Relaxed structures: Fm-3m Cs2PbCl6(100) on F-43m CuCl(100)

1 cell of Cs2PbCl6(100) on 4 of CuCl(100), with [01-1] along [01-1]; the film is strained by +2.7% and +2.7% in the plane and −2.5% along its normal. The learned potential PET-MAD placed the film on the substrate, for up to three pairs of terminations. DFT then relaxed up to 6 Å on each side of the interface, with the rest of the substrate held and the rest of the film rigid, and the same atoms of each slab alone.

The interface (60 Cl, 8 Cs, 36 Cu and 4 Pb atoms), relaxed in r2SCAN+rVV10:
108
Lattice="0 7.5365 0 -7.5365 0 0 0 0 57.6" pbc="T T F"
Cl -3.346 1.889 6.609
Cl -7.114 5.657 6.609
Cu -5.462 1.902 6.822
Cu -1.694 5.67 6.822
Cl -0.04 1.899 6.855
Cl -3.808 5.667 6.855
Cu -3.976 0.204 8.031
Cu -3.942 3.607 8.017
Cu -0.208 3.972 8.031
Cu -0.174 7.375 8.017
Cl -1.944 0.017 9.464
Cl -5.712 3.785 9.464
Cl -1.949 3.753 9.481
Cl -5.717 7.522 9.481
Cu -5.639 1.898 10.759
Cu -1.869 1.872 10.8
Cu -5.637 5.64 10.8
Cu -1.87 5.666 10.759
Cl -3.768 1.884 12.117
Cl 0 1.884 12.117
Cl -3.768 5.652 12.117
Cl 0 5.652 12.117
Cu -3.768 0 13.449
Cu 0 0 13.449
Cu -3.768 3.768 13.449
Cu 0 3.768 13.449
Cl -5.652 0 14.781
Cl -1.884 0 14.781
Cl -5.652 3.768 14.781
Cl -1.884 3.768 14.781
Cu -5.652 1.884 16.114
Cu -1.884 1.884 16.114
Cu -5.652 5.652 16.114
Cu -1.884 5.652 16.114
Cl -3.768 1.884 17.446
Cl 0 1.884 17.446
Cl -3.768 5.652 17.446
Cl 0 5.652 17.446
Cu -3.768 0 18.778
Cu 0 0 18.778
Cu -3.768 3.768 18.778
Cu 0 3.768 18.778
Cl -5.652 0 20.11
Cl -1.884 0 20.11
Cl -5.652 3.768 20.11
Cl -1.884 3.768 20.11
Cu -5.652 1.884 21.443
Cu -1.884 1.884 21.443
Cu -5.652 5.652 21.443
Cu -1.884 5.652 21.443
Cl -3.768 1.884 22.775
Cl 0 1.884 22.775
Cl -3.768 5.652 22.775
Cl 0 5.652 22.775
Cu -3.345 3.769 24.041
Cu -7.345 -0.001 24.121
Cu -3.964 -0.001 24.107
Cu -0.393 3.769 24.066
Cl -5.609 3.769 25.112
Cl -1.886 0.006 25.27
Cl -5.647 7.533 25.601
Cl -1.879 3.766 25.721
Cu -5.857 2.207 26.717
Cu -5.857 5.321 26.728
Cu -2.107 1.427 27.047
Cu -2.111 6.148 27.056
Cu -7.478 3.759 27.856
Cl -3.981 2.07 28.135
Cl -3.983 5.502 28.142
Cl -0.067 1.654 28.153
Cl -0.077 5.863 28.156
Cu -3.416 0.02 28.788
Cl -2.087 0.02 30.58
Cs -2.211 3.794 30.88
Cl -4.069 1.837 33.111
Cl -4.07 5.753 33.115
Pb -2.273 0.026 33.25
Cl -0.48 1.852 33.229
Cl -0.48 5.737 33.234
Cs -6.047 0.03 35.665
Cl -6.051 3.799 35.686
Cs -2.303 3.797 35.736
Cl -2.335 0.031 35.771
Cl -4.25 1.989 38.219
Cl -0.33 1.99 38.219
Pb -6.059 3.798 38.219
Cl -4.251 5.607 38.219
Cl -0.331 5.606 38.218
Cs -6.059 0.03 40.748
Cl -2.291 0.029 40.747
Cl -6.06 3.798 40.749
Cs -2.291 3.798 40.748
Pb -2.291 0.03 43.278
Cl -4.099 1.838 43.277
Cl -0.482 1.838 43.278
Cl -4.099 5.758 43.278
Cl -0.482 5.758 43.278
Cs -6.056 0.024 45.778
Cl -2.294 0.027 45.811
Cl -6.053 3.796 45.865
Cs -2.284 3.795 45.867
Cl -4.275 1.975 48.381
Cl -0.306 1.978 48.377
Pb -6.056 3.792 48.392
Cl -4.272 5.604 48.385
Cl -0.306 5.605 48.38
Cs -6.067 0.022 50.586
Cl -6.062 3.79 50.943

The slab of F-43m CuCl(100) alone (36 Cl and 36 Cu atoms), relaxed in r2SCAN+rVV10:
72
Lattice="0 7.5365 0 -7.5365 0 0 0 0 35.84" pbc="T T F"
Cl -3.346 1.889 7.126
Cl -7.114 5.657 7.126
Cu -5.462 1.902 7.338
Cu -1.694 5.67 7.338
Cl -0.04 1.899 7.371
Cl -3.808 5.667 7.371
Cu -3.976 0.204 8.547
Cu -3.942 3.607 8.533
Cu -0.208 3.972 8.547
Cu -0.174 7.375 8.533
Cl -1.944 0.017 9.98
Cl -5.712 3.785 9.98
Cl -1.949 3.753 9.998
Cl -5.717 7.522 9.998
Cu -5.639 1.898 11.275
Cu -1.869 1.872 11.316
Cu -5.637 5.64 11.316
Cu -1.87 5.666 11.275
Cl -3.768 1.884 12.633
Cl 0 1.884 12.633
Cl -3.768 5.652 12.633
Cl 0 5.652 12.633
Cu -3.768 0 13.965
Cu 0 0 13.965
Cu -3.768 3.768 13.965
Cu 0 3.768 13.965
Cl -5.652 0 15.298
Cl -1.884 0 15.298
Cl -5.652 3.768 15.298
Cl -1.884 3.768 15.298
Cu -5.652 1.884 16.63
Cu -1.884 1.884 16.63
Cu -5.652 5.652 16.63
Cu -1.884 5.652 16.63
Cl -3.768 1.884 17.962
Cl 0 1.884 17.962
Cl -3.768 5.652 17.962
Cl 0 5.652 17.962
Cu -3.768 0 19.294
Cu 0 0 19.294
Cu -3.768 3.768 19.294
Cu 0 3.768 19.294
Cl -5.652 0 20.627
Cl -1.884 0 20.627
Cl -5.652 3.768 20.627
Cl -1.884 3.768 20.627
Cu -5.652 1.884 21.959
Cu -1.884 1.884 21.959
Cu -5.652 5.652 21.959
Cu -1.884 5.652 21.959
Cl -3.768 1.884 23.291
Cl 0 1.884 23.291
Cl -3.768 5.652 23.291
Cl 0 5.652 23.291
Cu -7.181 3.769 24.582
Cu -4.083 3.77 24.587
Cu -3.41 7.535 24.58
Cu -0.318 7.535 24.585
Cl -5.666 0.001 25.692
Cl -1.897 3.779 25.693
Cl -1.871 0.021 26.2
Cl -5.639 3.754 26.2
Cu -5.37 1.464 27.389
Cu -1.604 2.323 27.394
Cu -1.646 5.181 27.435
Cu -5.42 6.155 27.447
Cu -3.648 0.025 28.569
Cu -7.417 3.767 28.567
Cl -7.359 1.649 28.697
Cl -3.591 2.143 28.695
Cl -3.625 5.442 28.706
Cl -7.395 5.886 28.71

The strained slab of Fm-3m Cs2PbCl6(100) alone (24 Cl, 8 Cs and 4 Pb atoms), relaxed in r2SCAN+rVV10:
36
Lattice="0 7.5365 0 -7.5365 0 0 0 0 33.6" pbc="T T F"
Cl -2.289 0.041 6.611
Cs -2.292 3.809 6.987
Pb -2.288 0.042 9.164
Cl -4.082 1.858 9.193
Cl -0.495 1.858 9.192
Cl -4.082 5.762 9.194
Cl -0.497 5.761 9.194
Cs -6.056 0.044 11.689
Cl -2.288 0.044 11.702
Cl -6.058 3.813 11.738
Cs -2.287 3.811 11.774
Cl -4.25 2.006 14.271
Cl -0.329 2.007 14.271
Pb -6.058 3.815 14.271
Cl -4.25 5.624 14.271
Cl -0.33 5.623 14.271
Cs -6.058 0.046 16.8
Cl -2.29 0.046 16.799
Cl -6.059 3.815 16.801
Cs -2.29 3.815 16.8
Pb -2.29 0.046 19.33
Cl -4.098 1.855 19.329
Cl -0.481 1.855 19.33
Cl -4.098 5.775 19.33
Cl -0.481 5.774 19.33
Cs -6.054 0.041 21.83
Cl -2.293 0.044 21.863
Cl -6.052 3.813 21.917
Cs -2.283 3.812 21.919
Cl -4.274 1.992 24.433
Cl -0.305 1.995 24.43
Pb -6.055 3.809 24.444
Cl -4.271 5.621 24.437
Cl -0.305 5.622 24.433
Cs -6.066 0.039 26.638
Cl -6.061 3.807 26.994

The interface (60 Cl, 8 Cs, 36 Cu and 4 Pb atoms), relaxed in r2SCAN+rVV10:
108
Lattice="0 7.5365 0 -7.5365 0 0 0 0 60.48" pbc="T T F"
Cl -0.596 1.895 7.546
Cl -4.364 5.663 7.546
Cu -0.148 0.659 9.29
Cu -0.17 3.131 9.301
Cu -3.917 4.428 9.29
Cu -3.939 6.899 9.301
Cl -5.814 0.176 10.411
Cl -5.812 3.617 10.396
Cl -2.046 3.944 10.411
Cl -2.043 7.385 10.396
Cu -1.687 1.894 11.234
Cu -5.455 5.662 11.234
Cu -5.618 1.921 12.063
Cu -1.85 5.689 12.063
Cl -3.609 1.884 12.983
Cl -0.129 1.885 12.997
Cl -7.377 5.652 12.983
Cl -3.897 5.653 12.997
Cu -3.768 0 14.299
Cu 0 0 14.299
Cu -3.768 3.768 14.299
Cu 0 3.768 14.299
Cl -5.652 0 15.631
Cl -1.884 0 15.631
Cl -5.652 3.768 15.631
Cl -1.884 3.768 15.631
Cu -5.652 1.884 16.963
Cu -1.884 1.884 16.963
Cu -5.652 5.652 16.963
Cu -1.884 5.652 16.963
Cl -3.768 1.884 18.296
Cl 0 1.884 18.296
Cl -3.768 5.652 18.296
Cl 0 5.652 18.296
Cu -3.768 0 19.628
Cu 0 0 19.628
Cu -3.768 3.768 19.628
Cu 0 3.768 19.628
Cl -5.652 0 20.96
Cl -1.884 0 20.96
Cl -5.652 3.768 20.96
Cl -1.884 3.768 20.96
Cu -5.652 1.884 22.292
Cu -1.884 1.884 22.292
Cu -5.652 5.652 22.292
Cu -1.884 5.652 22.292
Cl -3.768 1.884 23.625
Cl 0 1.884 23.625
Cl -3.768 5.652 23.625
Cl 0 5.652 23.625
Cu -3.768 0 24.957
Cu 0 0 24.957
Cu -3.768 3.768 24.957
Cu 0 3.768 24.957
Cl -1.887 3.873 26.246
Cl -5.635 0.042 26.278
Cl -1.889 -0.001 26.266
Cl -5.652 4.053 26.273
Cu -4.902 2.158 27.175
Cu -2.235 2.028 27.577
Cu -1.888 5.719 27.655
Cu -5.814 6.027 27.965
Cl -7.456 1.992 28.297
Cl -3.835 1.619 29.045
Cl -3.781 5.526 29.02
Cl -0.162 5.636 29.15
Cu -6.971 0.155 29.639
Cu -1.125 2.493 29.983
Cu -4.594 7.199 30.458
Cu -3.024 4.316 30.768
Cl -6.096 0.975 31.491
Cl -1.988 2.765 31.891
Cl -3.7 5.968 32.305
Cs -7.477 5.665 32.869
Cl -1.867 0.143 35.04
Cl -5.54 0.108 35.081
Cl -5.449 4.031 35.055
Cl -1.883 4.081 35.17
Pb -3.691 5.896 35.18
Cl -7.461 2.099 37.606
Cs -3.697 2.095 37.587
Cs -7.458 5.872 37.657
Cl -3.709 5.902 37.7
Cl -5.654 0.294 40.141
Cl -1.735 0.294 40.141
Pb -7.463 2.103 40.14
Cl -5.655 3.911 40.141
Cl -1.735 3.911 40.14
Cl -7.463 2.103 42.671
Cs -3.695 2.103 42.67
Cs -7.463 5.871 42.67
Cl -3.694 5.871 42.669
Cl -5.503 0.143 45.199
Cl -1.887 0.142 45.2
Cl -5.503 4.063 45.199
Cl -1.886 4.063 45.2
Pb -3.695 5.871 45.199
Cs -3.689 2.099 47.7
Cl -3.692 5.874 47.732
Cl -7.461 2.097 47.787
Cs -7.46 5.864 47.789
Cl -5.64 0.319 50.303
Cl -1.733 0.316 50.307
Pb -7.457 2.1 50.314
Cl -5.643 3.886 50.299
Cl -1.733 3.887 50.302
Cs -3.687 2.111 52.508
Cl -7.455 2.106 52.864

The slab of F-43m CuCl(100) alone (36 Cl and 36 Cu atoms), relaxed in r2SCAN+rVV10:
72
Lattice="0 7.5365 0 -7.5365 0 0 0 0 38.4" pbc="T T F"
Cl -0.596 1.895 7.07
Cl -4.364 5.663 7.07
Cu -0.148 0.659 8.815
Cu -0.17 3.131 8.826
Cu -3.917 4.428 8.815
Cu -3.939 6.899 8.826
Cl -5.814 0.176 9.936
Cl -5.812 3.617 9.92
Cl -2.046 3.944 9.936
Cl -2.043 7.385 9.92
Cu -1.687 1.894 10.758
Cu -5.455 5.662 10.758
Cu -5.618 1.921 11.588
Cu -1.85 5.689 11.588
Cl -3.609 1.884 12.508
Cl -0.129 1.885 12.522
Cl -7.377 5.652 12.508
Cl -3.897 5.653 12.522
Cu -3.768 0 13.823
Cu 0 0 13.823
Cu -3.768 3.768 13.823
Cu 0 3.768 13.823
Cl -5.652 0 15.156
Cl -1.884 0 15.156
Cl -5.652 3.768 15.156
Cl -1.884 3.768 15.156
Cu -5.652 1.884 16.488
Cu -1.884 1.884 16.488
Cu -5.652 5.652 16.488
Cu -1.884 5.652 16.488
Cl -3.768 1.884 17.82
Cl 0 1.884 17.82
Cl -3.768 5.652 17.82
Cl 0 5.652 17.82
Cu -3.768 0 19.153
Cu 0 0 19.153
Cu -3.768 3.768 19.153
Cu 0 3.768 19.153
Cl -5.652 0 20.485
Cl -1.884 0 20.485
Cl -5.652 3.768 20.485
Cl -1.884 3.768 20.485
Cu -5.652 1.884 21.817
Cu -1.884 1.884 21.817
Cu -5.652 5.652 21.817
Cu -1.884 5.652 21.817
Cl -3.768 1.884 23.149
Cl 0 1.884 23.149
Cl -3.768 5.652 23.149
Cl 0 5.652 23.149
Cu -3.768 0 24.482
Cu 0 0 24.482
Cu -3.768 3.768 24.482
Cu 0 3.768 24.482
Cl -5.641 0.003 25.787
Cl -1.896 0.131 25.777
Cl -1.866 3.896 25.785
Cl -5.67 3.992 25.782
Cu -4.845 2.085 26.558
Cu -1.239 5.911 26.945
Cu -2.218 2.254 27.338
Cu -6.028 5.971 27.417
Cl -7.468 1.825 27.962
Cl -3.711 5.509 28.233
Cl -3.965 1.66 28.559
Cl -0.161 5.397 28.792
Cu -7.083 0.08 29.299
Cu -3.103 3.825 29.501
Cu -4.714 6.777 29.638
Cu -0.963 2.441 29.711
Cl -5.899 0.102 31.186
Cl -2.137 3.118 31.334
